Relaxed structures: Pm-3m VTc(100) on I-42d AgAlS2(101)

4 cells of VTc(100) on 1 of AgAlS2(101), with [001] along [010]; the film is strained by −2.1% and −5.0% in the plane and +1.8% along its normal. The learned potential PET-MAD placed the film on the substrate, for up to three pairs of terminations. DFT then relaxed up to 6 Å on each side of the interface, with the rest of the substrate held and the rest of the film rigid, and the same atoms of each slab alone.

The interface (8 Ag, 8 Al, 16 S, 16 Tc and 16 V atoms), relaxed in r2SCAN+rVV10:
64
Lattice="5.7075 0 0 2.8537 5.8781 0 0 0 44.8" pbc="T T F"
S 4.214 0.353 6.934
S 4.085 3.973 7.735
Al 3.216 1.971 7.949
Al 2.831 5.673 8.484
S 1.316 1.601 9.005
Ag 5.572 3.585 9.745
S 7.398 5.254 10.413
Ag 2.859 1.194 10.993
S 4.281 3.135 11.883
Al 2.854 4.829 12.286
S 1.175 0.767 12.91
Al 5.707 2.583 13.534
S 7.134 4.276 13.937
Ag 2.854 0.336 14.781
S 4.532 2.152 15.405
Ag 2.854 3.968 16.029
S 1.427 0.028 16.872
Al 5.707 1.722 17.276
S 6.883 3.538 17.9
Al 5.707 5.353 18.523
S 4.281 1.169 18.927
Ag 2.854 3.107 19.771
S 4.532 4.923 20.395
Ag 5.614 0.798 21.069
S 1.393 2.711 21.904
Al 5.739 4.481 22.235
S 4.04 0.377 23.036
Al 2.831 2.219 23.583
S 4.117 4.058 23.709
Ag 7.991 5.387 25.342
Ag 5.172 4.967 25.741
S 2.239 2.093 25.828
V 0.837 0.827 27.416
V 3.73 0.783 27.352
V 3.544 3.516 27.383
V 6.732 3.576 27.395
Tc 5.138 5.116 28.812
Tc 5.138 2.178 28.857
Tc 7.995 5.112 28.866
Tc 2.283 2.176 28.955
V 0.853 0.696 30.424
V 3.712 0.695 30.417
V 3.724 3.66 30.418
V 6.552 3.664 30.424
Tc 2.285 2.18 31.931
Tc 5.139 2.185 31.926
Tc 5.138 5.123 31.922
Tc 7.994 5.121 31.925
V 0.859 0.714 33.499
V 3.712 0.714 33.499
V 3.712 3.653 33.499
V 6.566 3.653 33.499
Tc 2.286 2.184 34.983
Tc 5.139 2.184 34.983
Tc 5.139 5.123 34.983
Tc 7.993 5.123 34.983
V 0.858 0.715 36.576
V 3.712 0.715 36.576
V 3.712 3.654 36.576
V 6.566 3.654 36.576
Tc 2.288 2.187 37.942
Tc 5.141 2.187 37.942
Tc 5.141 5.126 37.942
Tc 7.995 5.126 37.942

The strained slab of Pm-3m VTc(100) alone (16 Tc and 16 V atoms), relaxed in r2SCAN+rVV10:
32
Lattice="5.7075 0 0 2.8537 5.8781 0 0 0 24" pbc="T T F"
V 3.728 0.584 6.705
V 0.871 0.885 6.738
V 3.717 3.549 6.737
V 6.568 3.851 6.706
Tc 2.294 2.217 8.141
Tc 5.148 2.217 8.14
Tc 5.134 5.157 8.135
Tc 8.015 5.156 8.135
V 3.721 0.74 9.72
V 0.868 0.754 9.738
V 3.72 3.68 9.738
V 6.574 3.694 9.72
Tc 2.294 2.217 11.222
Tc 5.148 2.217 11.221
Tc 5.145 5.156 11.221
Tc 8.005 5.156 11.221
V 0.867 0.747 12.798
V 3.721 0.747 12.798
V 3.721 3.686 12.798
V 6.575 3.686 12.798
Tc 2.294 2.217 14.282
Tc 5.148 2.217 14.282
Tc 5.148 5.156 14.282
Tc 8.002 5.156 14.282
V 0.867 0.749 15.875
V 3.72 0.749 15.875
V 3.72 3.688 15.875
V 6.574 3.688 15.875
Tc 2.296 2.221 17.241
Tc 5.15 2.221 17.241
Tc 5.15 5.16 17.241
Tc 8.004 5.16 17.241

The interface (8 Ag, 8 Al, 16 S, 16 Tc and 16 V atoms), relaxed in r2SCAN+rVV10:
64
Lattice="5.7075 0 0 2.8537 5.8781 0 0 0 44.8" pbc="T T F"
S 2.004 2.576 7.106
Ag 5.906 1.154 7.584
Ag 6.006 3.887 8.365
S 4.156 0.287 8.912
Al 2.778 2.108 9.125
S 4.008 3.885 9.851
Al 2.858 5.718 10.503
S 1.434 1.535 10.889
Ag 5.686 3.453 11.726
S 7.386 5.259 12.361
Ag 2.854 1.197 12.985
S 4.281 3.135 13.828
Al 2.854 4.829 14.232
S 1.175 0.767 14.856
Al 5.707 2.583 15.479
S 7.134 4.276 15.883
Ag 2.854 0.336 16.727
S 4.532 2.152 17.351
Ag 2.854 3.968 17.974
S 1.427 0.028 18.818
Al 5.707 1.722 19.222
S 6.883 3.538 19.845
Al 5.707 5.353 20.469
S 4.282 1.163 20.874
Ag 2.982 3.192 21.661
S 4.52 5.059 22.352
Ag 5.456 0.854 23.09
S 1.37 2.744 23.603
Al 5.765 4.468 24.148
S 3.937 0.383 25.089
Al 1.367 1.778 25.665
S 4.192 4.269 25.81
V 5.593 0.098 27.043
V 2.697 0.021 27.181
V 5.546 3.016 27.361
V 2.785 3.177 27.4
Tc 1.309 1.571 28.722
Tc 6.999 4.532 28.747
Tc 4.152 1.588 28.754
Tc 4.144 4.54 28.843
V 2.723 0.127 30.299
V 5.567 0.133 30.29
V 5.578 3.045 30.337
V 2.712 3.054 30.344
Tc 1.293 1.589 31.815
Tc 4.144 1.589 31.823
Tc 4.144 4.531 31.826
Tc 6.997 4.531 31.818
V 2.716 0.122 33.395
V 5.57 0.122 33.395
V 2.716 3.061 33.395
V 5.57 3.061 33.395
Tc 1.29 1.592 34.879
Tc 4.143 1.592 34.879
Tc 4.143 4.531 34.879
Tc 6.997 4.531 34.879
V 2.716 0.124 36.471
V 5.57 0.124 36.471
V 2.716 3.063 36.471
V 5.57 3.063 36.471
Tc 1.292 1.595 37.838
Tc 4.145 1.595 37.838
Tc 4.145 4.535 37.838
Tc 6.999 4.535 37.838

The interface (8 Ag, 8 Al, 16 S, 16 Tc and 16 V atoms), relaxed in r2SCAN+rVV10:
64
Lattice="5.7075 0 0 2.8537 5.8781 0 0 0 44.8" pbc="T T F"
S 2.004 2.576 7.107
Ag 5.906 1.154 7.584
Ag 6.006 3.887 8.365
S 4.156 0.287 8.912
Al 2.778 2.108 9.125
S 4.008 3.885 9.851
Al 2.858 5.718 10.503
S 1.434 1.535 10.889
Ag 5.686 3.453 11.726
S 7.386 5.259 12.361
Ag 2.854 1.197 12.985
S 4.281 3.135 13.828
Al 2.854 4.829 14.232
S 1.175 0.767 14.856
Al 5.707 2.583 15.479
S 7.134 4.276 15.883
Ag 2.854 0.336 16.727
S 4.532 2.152 17.351
Ag 2.854 3.968 17.974
S 1.427 0.028 18.818
Al 5.707 1.722 19.222
S 6.883 3.538 19.845
Al 5.707 5.353 20.469
S 4.25 1.194 20.846
Ag 2.969 3.249 21.689
S 4.627 4.993 22.402
Ag 5.502 0.723 22.948
S 1.398 2.603 23.614
Al 5.89 4.378 24.219
S 4.089 0.325 25.062
Al 1.291 1.793 25.716
S 4.175 4.337 25.74
Tc 2.662 0.119 27.129
Tc 5.435 0.178 27.145
Tc 2.754 3.205 27.325
Tc 5.543 3.169 27.309
V 1.311 1.589 28.647
V 4.166 1.643 28.664
V 6.98 4.553 28.68
V 4.11 4.591 28.759
Tc 2.709 0.166 30.252
Tc 5.564 0.17 30.262
Tc 2.7 3.093 30.291
Tc 5.569 3.098 30.283
V 1.282 1.63 31.751
V 4.134 1.637 31.752
V 4.14 4.575 31.761
V 6.993 4.572 31.753
Tc 2.708 0.165 33.329
Tc 5.562 0.165 33.329
Tc 2.708 3.103 33.329
Tc 5.562 3.103 33.329
V 1.279 1.635 34.818
V 4.133 1.635 34.818
V 4.133 4.574 34.818
V 6.987 4.574 34.818
Tc 2.707 0.165 36.398
Tc 5.56 0.165 36.398
Tc 2.706 3.104 36.398
Tc 5.56 3.104 36.398
V 1.288 1.636 37.783
V 4.142 1.636 37.783
V 4.142 4.574 37.783
V 6.995 4.574 37.783

The strained slab of Pm-3m VTc(100) alone (16 Tc and 16 V atoms), relaxed in r2SCAN+rVV10:
32
Lattice="5.7075 0 0 2.8537 5.8781 0 0 0 24" pbc="T T F"
Tc 2.844 0.031 6.754
Tc 5.736 0.227 6.754
Tc 5.457 3.005 6.759
Tc 2.659 3.134 6.76
V 1.332 1.612 8.129
V 4.172 1.586 8.128
V 4.178 4.541 8.132
V 7.034 4.536 8.13
Tc 2.751 0.124 9.739
Tc 5.608 0.137 9.734
Tc 2.751 3.073 9.742
Tc 5.6 3.064 9.734
V 1.328 1.6 11.216
V 4.175 1.598 11.216
V 4.178 4.539 11.219
V 7.033 4.538 11.216
Tc 2.751 0.13 12.791
Tc 5.605 0.13 12.791
Tc 2.751 3.069 12.791
Tc 5.605 3.069 12.791
V 1.322 1.6 14.28
V 4.176 1.6 14.28
V 4.176 4.539 14.28
V 7.03 4.539 14.28
Tc 2.749 0.131 15.86
Tc 5.603 0.131 15.86
Tc 2.749 3.07 15.86
Tc 5.603 3.07 15.86
V 1.331 1.601 17.246
V 4.185 1.601 17.246
V 4.185 4.54 17.246
V 7.038 4.54 17.246
